Relaxed structures: TiRu2Si

Films of TiRu2Si with (110) faces were cut to different thicknesses. Each has the bulk's composition, and bare surfaces. The in-plane lattice was held at the bulk's, and all atoms relaxed.

TiRu2Si (Fm-3m), relaxed in r2SCAN+SOC:
{"group": "Fm-3m", "cell": {"a": 5.96}, "sites": [["Ru", "8c", 0.25, 0.25, 0.25], ["Si", "4b", 0, 0, 0.5], ["Ti", "4a", 0, 0, 0]]}

The (110) surface of TiRu2Si (Fm-3m), 6.3 Å film, relaxed in r2SCAN:
12
Lattice="4.2143 0 0 0 5.96 0 0 0 17.1983" pbc="T T F"
Si 2.107 0 6.508
Ti 2.107 2.98 6.451
Ru 0 1.44 6.591
Ru 0 4.52 6.591
Ti 0 0 8.599
Ru 2.107 1.535 8.599
Si 0 2.98 8.599
Ru 2.107 4.425 8.599
Ru 0 1.44 10.608
Ru 0 4.52 10.608
Si 2.107 0 10.69
Ti 2.107 2.98 10.747

The (110) surface of TiRu2Si (Fm-3m), 6.3 Å film, relaxed in PBEsol:
12
Lattice="4.1983 0 0 0 5.9372 0 0 0 17.1983" pbc="T T F"
Ti 2.099 2.969 6.445
Si 2.099 0 6.515
Ru 0 1.433 6.6
Ru 0 4.504 6.6
Ti 0 0 8.599
Ru 2.099 1.533 8.599
Si 0 2.969 8.599
Ru 2.099 4.405 8.599
Ru 0 1.433 10.598
Ru 0 4.504 10.598
Si 2.099 0 10.683
Ti 2.099 2.969 10.754

The (110) surface of TiRu2Si (Fm-3m), 6.3 Å film, relaxed in r2SCAN+SOC:
12
Lattice="4.2145 0 0 0 5.9602 0 0 0 17.1983" pbc="T T F"
Ti 2.107 2.98 6.45
Si 2.107 0 6.508
Ru 0 1.439 6.59
Ru 0 4.521 6.59
Ti 0 0 8.599
Ru 2.107 1.535 8.599
Si 0 2.98 8.599
Ru 2.107 4.425 8.599
Ru 0 1.439 10.608
Ru 0 4.521 10.608
Si 2.107 0 10.69
Ti 2.107 2.98 10.749

The (110) surface of TiRu2Si (Fm-3m), 10.5 Å film, relaxed in r2SCAN:
20
Lattice="4.2143 0 0 0 5.96 0 0 0 21.3967" pbc="T T F"
Ti 2.107 2.98 6.437
Si 2.107 0 6.504
Ru 0 1.428 6.58
Ru 0 4.532 6.58
Si 0 2.98 8.546
Ti 0 0 8.595
Ru 2.107 1.512 8.588
Ru 2.107 4.448 8.588
Si 2.107 0 10.698
Ru 0 1.495 10.698
Ti 2.107 2.98 10.698
Ru 0 4.465 10.698
Ti 0 0 12.802
Ru 2.107 1.512 12.809
Ru 2.107 4.448 12.809
Si 0 2.98 12.85
Ru 0 1.428 14.817
Ru 0 4.532 14.817
Si 2.107 0 14.893
Ti 2.107 2.98 14.96

The (110) surface of TiRu2Si (Fm-3m), 10.5 Å film, relaxed in PBEsol:
20
Lattice="4.1983 0 0 0 5.9372 0 0 0 21.3967" pbc="T T F"
Ti 2.099 2.969 6.441
Si 2.099 0 6.514
Ru 0 1.421 6.597
Ru 0 4.516 6.597
Ti 0 0 8.601
Ru 2.099 1.508 8.595
Si 0 2.969 8.56
Ru 2.099 4.429 8.595
Si 2.099 0 10.698
Ru 0 1.489 10.698
Ti 2.099 2.969 10.698
Ru 0 4.449 10.698
Ti 0 0 12.796
Ru 2.099 1.508 12.802
Si 0 2.969 12.837
Ru 2.099 4.429 12.802
Ru 0 1.421 14.799
Ru 0 4.516 14.799
Si 2.099 0 14.883
Ti 2.099 2.969 14.956

The (110) surface of TiRu2Si (Fm-3m), 10.5 Å film, relaxed in r2SCAN+SOC:
20
Lattice="4.2145 0 0 0 5.9602 0 0 0 21.3967" pbc="T T F"
Ti 2.107 2.98 6.437
Si 2.107 0 6.504
Ru 0 1.429 6.579
Ru 0 4.532 6.579
Si 0 2.98 8.546
Ti 0 0 8.595
Ru 2.107 1.512 8.588
Ru 2.107 4.448 8.588
Si 2.107 0 10.698
Ru 0 1.495 10.698
Ti 2.107 2.98 10.698
Ru 0 4.465 10.698
Ti 0 0 12.801
Ru 2.107 1.512 12.809
Ru 2.107 4.448 12.809
Si 0 2.98 12.851
Ru 0 1.429 14.817
Ru 0 4.532 14.817
Si 2.107 0 14.893
Ti 2.107 2.98 14.96

The (110) surface of TiRu2Si (Fm-3m), 14.7 Å film, relaxed in r2SCAN:
28
Lattice="4.2143 0 0 0 5.96 0 0 0 25.595" pbc="T T F"
Ti 2.107 2.98 6.426
Si 2.107 0 6.495
Ru 0 1.427 6.573
Ru 0 4.532 6.573
Si 0 2.98 8.534
Ti 0 0 8.586
Ru 2.107 1.513 8.58
Ru 2.107 4.447 8.58
Si 2.107 0 10.694
Ru 0 1.493 10.696
Ti 2.107 2.98 10.683
Ru 0 4.467 10.696
Ti 0 0 12.798
Ru 2.107 1.489 12.798
Si 0 2.98 12.798
Ru 2.107 4.471 12.798
Si 2.107 0 14.901
Ru 0 1.493 14.899
Ti 2.107 2.98 14.912
Ru 0 4.467 14.899
Ti 0 0 17.009
Ru 2.107 1.513 17.015
Ru 2.107 4.447 17.015
Si 0 2.98 17.061
Ru 0 1.427 19.022
Ru 0 4.532 19.022
Si 2.107 0 19.1
Ti 2.107 2.98 19.169

The (110) surface of TiRu2Si (Fm-3m), 14.7 Å film, relaxed in PBEsol:
28
Lattice="4.1983 0 0 0 5.9372 0 0 0 25.595" pbc="T T F"
Ti 2.099 2.969 6.438
Si 2.099 0 6.513
Ru 0 1.421 6.599
Ru 0 4.516 6.599
Ti 0 0 8.601
Ru 2.099 1.508 8.595
Si 0 2.969 8.556
Ru 2.099 4.429 8.595
Si 2.099 0 10.7
Ru 0 1.487 10.705
Ti 2.099 2.969 10.69
Ru 0 4.451 10.705
Ti 0 0 12.798
Ru 2.099 1.484 12.798
Si 0 2.969 12.798
Ru 2.099 4.453 12.798
Si 2.099 0 14.895
Ru 0 1.487 14.89
Ti 2.099 2.969 14.905
Ru 0 4.451 14.89
Ti 0 0 16.994
Ru 2.099 1.508 17
Si 0 2.969 17.039
Ru 2.099 4.429 17
Ru 0 1.421 18.997
Ru 0 4.516 18.997
Si 2.099 0 19.082
Ti 2.099 2.969 19.157

The (110) surface of TiRu2Si (Fm-3m), 14.7 Å film, relaxed in r2SCAN+SOC:
28
Lattice="4.2145 0 0 0 5.9602 0 0 0 25.595" pbc="T T F"
Ti 2.107 2.98 6.427
Si 2.107 0 6.495
Ru 0 1.428 6.572
Ru 0 4.532 6.572
Si 0 2.98 8.535
Ti 0 0 8.587
Ru 2.107 1.513 8.58
Ru 2.107 4.448 8.58
Si 2.107 0 10.695
Ru 0 1.493 10.697
Ti 2.107 2.98 10.683
Ru 0 4.467 10.697
Ti 0 0 12.798
Ru 2.107 1.49 12.798
Si 0 2.98 12.798
Ru 2.107 4.471 12.798
Si 2.107 0 14.9
Ru 0 1.493 14.898
Ti 2.107 2.98 14.912
Ru 0 4.467 14.898
Ti 0 0 17.008
Ru 2.107 1.513 17.015
Ru 2.107 4.448 17.015
Si 0 2.98 17.06
Ru 0 1.428 19.023
Ru 0 4.532 19.023
Si 2.107 0 19.1
Ti 2.107 2.98 19.168

The (110) surface of TiRu2Si (Fm-3m), 18.9 Å film, relaxed in r2SCAN:
36
Lattice="4.2143 0 0 0 5.96 0 0 0 29.7934" pbc="T T F"
Ti 2.107 2.98 6.417
Si 2.107 0 6.486
Ru 0 1.427 6.565
Ru 0 4.533 6.565
Si 0 2.98 8.526
Ti 0 0 8.577
Ru 2.107 1.513 8.572
Ru 2.107 4.447 8.572
Si 2.107 0 10.686
Ru 0 1.492 10.69
Ti 2.107 2.98 10.674
Ru 0 4.468 10.69
Ti 0 0 12.788
Ru 2.107 1.49 12.791
Si 0 2.98 12.787
Ru 2.107 4.47 12.791
Si 2.107 0 14.897
Ru 0 1.491 14.897
Ti 2.107 2.98 14.897
Ru 0 4.469 14.897
Ti 0 0 17.005
Ru 2.107 1.49 17.003
Si 0 2.98 17.007
Ru 2.107 4.47 17.003
Si 2.107 0 19.108
Ru 0 1.492 19.104
Ti 2.107 2.98 19.12
Ru 0 4.468 19.104
Ti 0 0 21.216
Ru 2.107 1.513 21.221
Ru 2.107 4.447 21.221
Si 0 2.98 21.268
Ru 0 1.427 23.228
Ru 0 4.533 23.228
Si 2.107 0 23.307
Ti 2.107 2.98 23.377

The (110) surface of TiRu2Si (Fm-3m), 18.9 Å film, relaxed in PBEsol:
36
Lattice="4.1983 0 0 0 5.9372 0 0 0 29.7934" pbc="T T F"
Ti 2.099 2.969 6.437
Si 2.099 0 6.512
Ru 0 1.421 6.599
Ru 0 4.516 6.599
Ti 0 0 8.6
Ru 2.099 1.508 8.596
Si 0 2.969 8.555
Ru 2.099 4.429 8.596
Si 2.099 0 10.699
Ru 0 1.486 10.707
Ti 2.099 2.969 10.688
Ru 0 4.451 10.707
Ti 0 0 12.797
Ru 2.099 1.484 12.799
Si 0 2.969 12.795
Ru 2.099 4.453 12.799
Si 2.099 0 14.897
Ru 0 1.485 14.897
Ti 2.099 2.969 14.897
Ru 0 4.452 14.897
Ti 0 0 16.997
Ru 2.099 1.484 16.995
Si 0 2.969 16.999
Ru 2.099 4.453 16.995
Si 2.099 0 19.094
Ru 0 1.486 19.086
Ti 2.099 2.969 19.106
Ru 0 4.451 19.086
Ti 0 0 21.193
Ru 2.099 1.508 21.198
Si 0 2.969 21.238
Ru 2.099 4.429 21.198
Ru 0 1.421 23.194
Ru 0 4.516 23.194
Si 2.099 0 23.282
Ti 2.099 2.969 23.357

The (110) surface of TiRu2Si (Fm-3m), 18.9 Å film, relaxed in r2SCAN+SOC:
36
Lattice="4.2145 0 0 0 5.9602 0 0 0 29.7934" pbc="T T F"
Ti 2.107 2.98 6.418
Si 2.107 0 6.486
Ru 0 1.428 6.565
Ru 0 4.532 6.565
Si 0 2.98 8.526
Ti 0 0 8.578
Ru 2.107 1.513 8.573
Ru 2.107 4.447 8.573
Si 2.107 0 10.686
Ru 0 1.493 10.69
Ti 2.107 2.98 10.674
Ru 0 4.468 10.69
Ti 0 0 12.788
Ru 2.107 1.49 12.791
Si 0 2.98 12.787
Ru 2.107 4.471 12.791
Si 2.107 0 14.897
Ru 0 1.491 14.897
Ti 2.107 2.98 14.897
Ru 0 4.47 14.897
Ti 0 0 17.005
Ru 2.107 1.49 17.003
Si 0 2.98 17.007
Ru 2.107 4.471 17.003
Si 2.107 0 19.108
Ru 0 1.493 19.103
Ti 2.107 2.98 19.119
Ru 0 4.468 19.103
Ti 0 0 21.216
Ru 2.107 1.513 21.22
Ru 2.107 4.447 21.22
Si 0 2.98 21.268
Ru 0 1.428 23.229
Ru 0 4.532 23.229
Si 2.107 0 23.307
Ti 2.107 2.98 23.375
